Relaxed surfaces of NaNb4N3C2 (R-3m)

Miller indices refer to the conventional cell with roughly a = 3.1 Å, c = 39.3 Å. A slab's termination, or an adsorbate's site, needn't be the most stable one. Unless it was free, the lattice is the bulk crystal's, which may come from another functional.

A (0001) slab (4 C, 6 N, 2 Na and 8 Nb atoms), relaxed in r2SCAN:
20
Lattice="3.1437 0 0 0 5.445 0 0 0 28.1817" pbc="T T F"
Na 0 0.022 7.594
N 0 1.792 9.146
N 1.572 4.558 9.105
Nb 0 3.521 10.105
Nb 1.572 0.857 10.247
C 0 0 11.539
C 1.572 2.73 11.48
Nb 1.572 4.536 12.747
Nb 0 1.9 12.766
N 1.572 0.908 14.091
N 0 3.63 14.091
Nb 1.572 2.725 15.434
Nb 0 5.36 15.416
C 0 1.815 16.642
C 1.572 4.53 16.702
Nb 1.572 0.958 17.934
Nb 0 3.739 18.076
N 0 0.023 19.036
N 1.572 2.702 19.077
Na 0 1.793 20.587

A (0001) slab with H added as an adsorbate (8 C, 1 H, 12 N, 4 Na and 16 Nb atoms), relaxed in r2SCAN with the first 30 atoms held:
41
Lattice="3.1437 5.445 0 -3.1437 5.445 0 0 0 28.1817" pbc="T T F"
Na 0 0.022 6.344
Na 0 5.467 6.344
N 0 1.792 7.896
N -1.572 4.558 7.855
N 1.572 4.558 7.855
N 0 7.237 7.896
Nb 0 3.521 8.855
Nb 0 8.966 8.855
Nb -1.572 6.302 8.997
Nb 1.572 6.302 8.997
C -1.572 2.73 10.23
C 1.572 2.73 10.23
C 0 0 10.289
C 0 5.445 10.289
Nb 0 1.9 11.516
Nb -1.572 4.536 11.497
Nb 1.572 4.536 11.497
Nb 0 7.345 11.516
N 0 3.63 12.841
N -1.572 6.353 12.841
N 1.572 6.353 12.841
N 0 9.075 12.841
Nb -1.572 2.725 14.184
Nb 1.572 2.725 14.184
Nb 0 5.36 14.166
Nb 0 10.805 14.166
C 0 1.815 15.392
C 0 7.26 15.392
C -1.572 4.53 15.452
C 1.572 4.53 15.452
Nb 0 3.625 16.692
Nb -1.6 6.386 16.687
Nb 1.6 6.386 16.687
Nb 0 9.141 16.776
N 0 0.005 17.784
N -1.579 8.149 17.811
N 1.579 8.149 17.811
N 0 5.474 17.885
H 0 5.172 18.861
Na 0 1.756 19.338
Na 0 7.579 19.405

A (0001) slab with H added as an adsorbate (8 C, 1 H, 12 N, 4 Na and 16 Nb atoms), relaxed in r2SCAN with the first 30 atoms held:
41
Lattice="3.1437 5.445 0 -3.1437 5.445 0 0 0 28.1817" pbc="T T F"
Na 0 0.022 6.344
Na 0 5.467 6.344
N 0 1.792 7.896
N -1.572 4.558 7.855
N 1.572 4.558 7.855
N 0 7.237 7.896
Nb 0 3.521 8.855
Nb 0 8.966 8.855
Nb -1.572 6.302 8.997
Nb 1.572 6.302 8.997
C -1.572 2.73 10.23
C 1.572 2.73 10.23
C 0 0 10.289
C 0 5.445 10.289
Nb 0 1.9 11.516
Nb -1.572 4.536 11.497
Nb 1.572 4.536 11.497
Nb 0 7.345 11.516
N 0 3.63 12.841
N -1.572 6.353 12.841
N 1.572 6.353 12.841
N 0 9.075 12.841
Nb -1.572 2.725 14.184
Nb 1.572 2.725 14.184
Nb 0 5.36 14.166
Nb 0 10.805 14.166
C 0 1.815 15.392
C 0 7.26 15.392
C -1.572 4.53 15.452
C 1.572 4.53 15.452
Nb 0.055 3.696 16.746
Nb 1.572 6.285 16.683
Nb -1.572 6.351 16.668
Nb -0.055 9.141 16.746
N -3.139 5.438 17.78
N -0.005 5.438 17.78
N -1.572 8.13 17.813
N -1.572 2.739 17.944
H -1.572 3.313 18.795
Na 0.06 1.664 19.354
Na -0.06 7.109 19.354

A (0001) slab with Cl added as an adsorbate (8 C, 1 Cl, 12 N, 4 Na and 16 Nb atoms), relaxed in r2SCAN with the first 30 atoms held:
41
Lattice="3.1437 5.445 0 -3.1437 5.445 0 0 0 28.1817" pbc="T T F"
Na 0 0.022 6.344
Na 0 5.467 6.344
N 0 1.792 7.896
N -1.572 4.558 7.855
N 1.572 4.558 7.855
N 0 7.237 7.896
Nb 0 3.521 8.855
Nb 0 8.966 8.855
Nb -1.572 6.302 8.997
Nb 1.572 6.302 8.997
C -1.572 2.73 10.23
C 1.572 2.73 10.23
C 0 0 10.289
C 0 5.445 10.289
Nb 0 1.9 11.516
Nb -1.572 4.536 11.497
Nb 1.572 4.536 11.497
Nb 0 7.345 11.516
N 0 3.63 12.841
N -1.572 6.353 12.841
N 1.572 6.353 12.841
N 0 9.075 12.841
Nb -1.572 2.725 14.184
Nb 1.572 2.725 14.184
Nb 0 5.36 14.166
Nb 0 10.805 14.166
C 0 1.815 15.392
C 0 7.26 15.392
C -1.572 4.53 15.452
C 1.572 4.53 15.452
Nb -0.001 3.772 16.838
Nb -1.572 6.458 16.758
Nb 1.572 6.458 16.757
Nb 0.001 9.217 16.838
N -0.006 0.052 17.756
N 0.006 5.497 17.756
N -1.572 8.165 17.8
N 1.572 8.16 17.814
Na 0.03 1.85 19.622
Na -0.03 7.295 19.622
Cl -1.572 5.908 21.071

A (0001) slab with Cl added as an adsorbate (8 C, 1 Cl, 12 N, 4 Na and 16 Nb atoms), relaxed in r2SCAN with the first 30 atoms held:
41
Lattice="3.1437 5.445 0 -3.1437 5.445 0 0 0 28.1817" pbc="T T F"
Na 0 0.022 6.344
Na 0 5.467 6.344
N 0 1.792 7.896
N -1.572 4.558 7.855
N 1.572 4.558 7.855
N 0 7.237 7.896
Nb 0 3.521 8.855
Nb 0 8.966 8.855
Nb -1.572 6.302 8.997
Nb 1.572 6.302 8.997
C -1.572 2.73 10.23
C 1.572 2.73 10.23
C 0 0 10.289
C 0 5.445 10.289
Nb 0 1.9 11.516
Nb -1.572 4.536 11.497
Nb 1.572 4.536 11.497
Nb 0 7.345 11.516
N 0 3.63 12.841
N -1.572 6.353 12.841
N 1.572 6.353 12.841
N 0 9.075 12.841
Nb -1.572 2.725 14.184
Nb 1.572 2.725 14.184
Nb 0 5.36 14.166
Nb 0 10.805 14.166
C 0 1.815 15.392
C 0 7.26 15.392
C -1.572 4.53 15.452
C 1.572 4.53 15.452
Nb 0 9.155 16.69
Nb -1.573 6.43 16.803
Nb 1.573 6.43 16.803
Nb 0 3.734 16.889
N 0 5.478 17.74
N 0 0.03 17.806
N -1.556 2.716 17.792
N 1.556 2.716 17.792
Na 0 1.838 19.577
Na 0 9.172 19.807
Cl 0 3.995 20.888

A (0001) slab (8 C, 12 N, 4 Na and 16 Nb atoms), relaxed in HSE06+D4 with the first 30 atoms held:
40
Lattice="3.1437 5.445 0 -3.1437 5.445 0 0 0 28.1817" pbc="T T F"
Na 0 0.022 6.344
Na 0 5.467 6.344
N 0 1.792 7.896
N -1.572 4.558 7.855
N 1.572 4.558 7.855
N 0 7.237 7.896
Nb 0 3.521 8.855
Nb 0 8.966 8.855
Nb -1.572 6.302 8.997
Nb 1.572 6.302 8.997
C -1.572 2.73 10.23
C 1.572 2.73 10.23
C 0 0 10.289
C 0 5.445 10.289
Nb 0 1.9 11.516
Nb -1.572 4.536 11.497
Nb 1.572 4.536 11.497
Nb 0 7.345 11.516
N 0 3.63 12.841
N -1.572 6.353 12.841
N 1.572 6.353 12.841
N 0 9.075 12.841
Nb -1.572 2.725 14.184
Nb 1.572 2.725 14.184
Nb 0 5.36 14.166
Nb 0 10.805 14.166
C 0 1.815 15.392
C 0 7.26 15.392
C -1.572 4.53 15.452
C 1.572 4.53 15.452
Nb -1.572 6.396 16.655
Nb 1.572 6.396 16.655
Nb 0 3.738 16.793
Nb 0 9.183 16.793
N 0 0.02 17.742
N 0 5.465 17.742
N -1.572 8.146 17.777
N 1.572 8.146 17.777
Na 0 1.793 19.278
Na 0 7.238 19.278

A (0001) slab with H added as an adsorbate (8 C, 1 H, 12 N, 4 Na and 16 Nb atoms), relaxed in HSE06+D4 with the first 30 atoms held:
41
Lattice="3.1437 5.445 0 -3.1437 5.445 0 0 0 28.1817" pbc="T T F"
Na 0 0.022 6.344
Na 0 5.467 6.344
N 0 1.792 7.896
N -1.572 4.558 7.855
N 1.572 4.558 7.855
N 0 7.237 7.896
Nb 0 3.521 8.855
Nb 0 8.966 8.855
Nb -1.572 6.302 8.997
Nb 1.572 6.302 8.997
C -1.572 2.73 10.23
C 1.572 2.73 10.23
C 0 0 10.289
C 0 5.445 10.289
Nb 0 1.9 11.516
Nb -1.572 4.536 11.497
Nb 1.572 4.536 11.497
Nb 0 7.345 11.516
N 0 3.63 12.841
N -1.572 6.353 12.841
N 1.572 6.353 12.841
N 0 9.075 12.841
Nb -1.572 2.725 14.184
Nb 1.572 2.725 14.184
Nb 0 5.36 14.166
Nb 0 10.805 14.166
C 0 1.815 15.392
C 0 7.26 15.392
C -1.572 4.53 15.452
C 1.572 4.53 15.452
Nb 0 3.624 16.661
Nb -1.602 6.385 16.655
Nb 1.602 6.385 16.655
Nb 0 9.143 16.743
N 0 0.004 17.741
N 0 5.475 17.836
N -1.579 8.147 17.764
N 1.579 8.147 17.764
H 0 5.178 18.81
Na 0 1.757 19.285
Na 0 7.583 19.35

A (0001) slab with Cl added as an adsorbate (8 C, 1 Cl, 12 N, 4 Na and 16 Nb atoms), relaxed in HSE06+D4 with the first 30 atoms held:
41
Lattice="3.1437 5.445 0 -3.1437 5.445 0 0 0 28.1817" pbc="T T F"
Na 0 0.022 6.344
Na 0 5.467 6.344
N 0 1.792 7.896
N -1.572 4.558 7.855
N 1.572 4.558 7.855
N 0 7.237 7.896
Nb 0 3.521 8.855
Nb 0 8.966 8.855
Nb -1.572 6.302 8.997
Nb 1.572 6.302 8.997
C -1.572 2.73 10.23
C 1.572 2.73 10.23
C 0 0 10.289
C 0 5.445 10.289
Nb 0 1.9 11.516
Nb -1.572 4.536 11.497
Nb 1.572 4.536 11.497
Nb 0 7.345 11.516
N 0 3.63 12.841
N -1.572 6.353 12.841
N 1.572 6.353 12.841
N 0 9.075 12.841
Nb -1.572 2.725 14.184
Nb 1.572 2.725 14.184
Nb 0 5.36 14.166
Nb 0 10.805 14.166
C 0 1.815 15.392
C 0 7.26 15.392
C -1.572 4.53 15.452
C 1.572 4.53 15.452
Nb -1.572 6.455 16.729
Nb 1.572 6.455 16.73
Nb 0 3.77 16.808
Nb 0 9.215 16.808
N -0.007 0.047 17.709
N 0.007 5.492 17.709
N -1.572 8.164 17.751
N 1.572 8.158 17.767
Na 0.031 1.843 19.58
Na -0.031 7.288 19.58
Cl -1.572 5.901 21.012
